Relaxed structures from a DFT study of PH3 adsorbed on a free sheet of graphene

They can include metastable forms and reference structures, such as a clean host or a free molecule. Learned potentials proposed many of the starting structures, and made any amorphous part.

A slab (C50H3P), relaxed in r2SCAN+rVV10 with the first atom held:
54
Lattice="12.2736 0 0 -6.1368 10.6293 0 0 0 17" pbc="T T F"
C 0 0 5.001
C -1.227 3.542 4.946
C -2.455 4.251 4.947
C 0 4.251 4.949
C 2.454 0 4.987
C 4.909 0 4.973
C 7.364 0 4.971
C 9.819 0 4.982
C 0 1.417 4.982
C 2.454 1.417 4.981
C 4.909 1.417 4.972
C 7.364 1.417 4.967
C 9.819 1.417 4.969
C -1.227 2.125 4.963
C 1.227 2.126 4.976
C 3.682 2.125 4.973
C 6.137 2.126 4.967
C 8.592 2.125 4.962
C 1.227 3.542 4.962
C 3.682 3.543 4.969
C 6.137 3.543 4.965
C 8.591 3.543 4.955
C 2.454 4.251 4.965
C 4.909 4.251 4.968
C 7.364 4.251 4.962
C -2.455 5.668 4.955
C 0 5.668 4.954
C 2.455 5.668 4.965
C 4.909 5.669 4.971
C 7.364 5.669 4.967
C -3.682 6.377 4.967
C -1.227 6.377 4.958
C 1.227 6.377 4.962
C 3.682 6.377 4.972
C 6.137 6.377 4.975
C -3.682 7.794 4.977
C -1.227 7.794 4.967
C 1.227 7.794 4.968
C 3.682 7.794 4.979
C 6.137 7.794 4.986
C -4.91 8.503 4.989
C -2.455 8.503 4.975
C 0 8.503 4.968
C 2.455 8.503 4.975
C 4.909 8.503 4.988
C -4.91 9.92 4.996
C -2.455 9.92 4.979
C 0 9.92 4.971
C 2.455 9.92 4.977
C 4.91 9.92 4.994
H -1.273 4.795 7.842
H 9.87 3.072 7.913
P -1.101 3.468 8.318
H -1.526 3.8 9.632

A slab (C50H3P), relaxed in r2SCAN+rVV10 with the first atom held:
54
Lattice="12.2736 0 0 -6.1368 10.6293 0 0 0 17" pbc="T T F"
C 0 0 5.001
C 2.455 0 5.001
C 4.91 0 5.007
C 7.364 0 5.009
C 9.819 0 5.006
C 0 1.417 4.993
C 2.454 1.417 4.993
C 4.91 1.417 5.005
C 7.364 1.417 5.008
C 9.819 1.417 5.004
C -1.227 2.126 4.996
C 1.227 2.125 4.984
C 3.682 2.126 4.997
C 6.137 2.126 5.007
C 8.592 2.126 5.006
C -1.227 3.542 4.994
C 1.227 3.543 4.979
C 3.682 3.543 4.994
C 6.137 3.543 5.006
C 8.592 3.543 5.006
C -2.454 4.251 5.002
C 0 4.251 4.985
C 2.455 4.251 4.985
C 4.91 4.251 5.002
C 7.364 4.251 5.008
C -2.455 5.668 5.004
C 0 5.668 4.995
C 2.455 5.669 4.995
C 4.91 5.669 5.004
C 7.364 5.669 5.008
C -3.682 6.377 5.008
C -1.227 6.377 5.003
C 1.227 6.377 4.999
C 3.682 6.377 5.003
C 6.137 6.377 5.008
C -3.682 7.794 5.008
C -1.227 7.794 5.007
C 1.228 7.794 5.006
C 3.682 7.794 5.007
C 6.137 7.794 5.008
C -4.909 8.503 5.007
C -2.455 8.503 5.008
C 0 8.503 5.008
C 2.455 8.503 5.007
C 4.91 8.503 5.008
C -4.909 9.92 5.003
C -2.455 9.92 5.006
C 0 9.92 5.009
C 2.455 9.92 5.008
C 4.91 9.92 5.006
H 2.392 2.972 7.908
H 1.366 4.756 7.933
P 1.126 3.425 8.364
H 1.607 3.683 9.675

A slab (C50H3P), relaxed in r2SCAN+rVV10 with the first atom held:
54
Lattice="12.2736 0 0 -6.1368 10.6293 0 0 0 17" pbc="T T F"
C 0 0 5.001
C 2.455 0 5.003
C 4.909 0 5.002
C 7.364 0 4.998
C 9.819 0 4.994
C 0 1.417 4.988
C 2.454 1.417 5
C 4.909 1.417 5.001
C 7.364 1.417 4.996
C 9.819 1.417 4.984
C -1.227 2.126 4.979
C 1.227 2.126 4.994
C 3.682 2.126 5.001
C 6.137 2.125 4.999
C 8.591 2.125 4.99
C -1.227 3.543 4.983
C 1.227 3.542 4.994
C 3.682 3.543 5
C 6.137 3.543 5
C 8.592 3.543 4.993
C -2.455 4.251 4.99
C 0 4.251 4.99
C 2.454 4.251 4.999
C 4.909 4.251 5.001
C 7.364 4.251 4.998
C -2.455 5.669 4.997
C 0 5.668 4.996
C 2.455 5.668 5
C 4.909 5.669 5.003
C 7.364 5.669 5.001
C -3.682 6.377 5.001
C -1.227 6.377 4.998
C 1.227 6.377 5
C 3.682 6.377 5.003
C 6.137 6.377 5.004
C -3.682 7.794 5.004
C -1.227 7.794 5.001
C 1.227 7.794 5.001
C 3.682 7.794 5.003
C 6.137 7.794 5.006
C -4.91 8.503 5.006
C -2.455 8.503 5.003
C 0 8.503 5.001
C 2.454 8.503 5.001
C 4.909 8.503 5.005
C -4.909 9.92 5.005
C -2.455 9.92 5.003
C 0 9.92 5
C 2.455 9.92 4.998
C 4.909 9.92 5.001
H 10.924 0.841 7.913
H 9.918 2.638 7.927
P -1.091 2.162 8.365
H 10.709 1.887 9.675
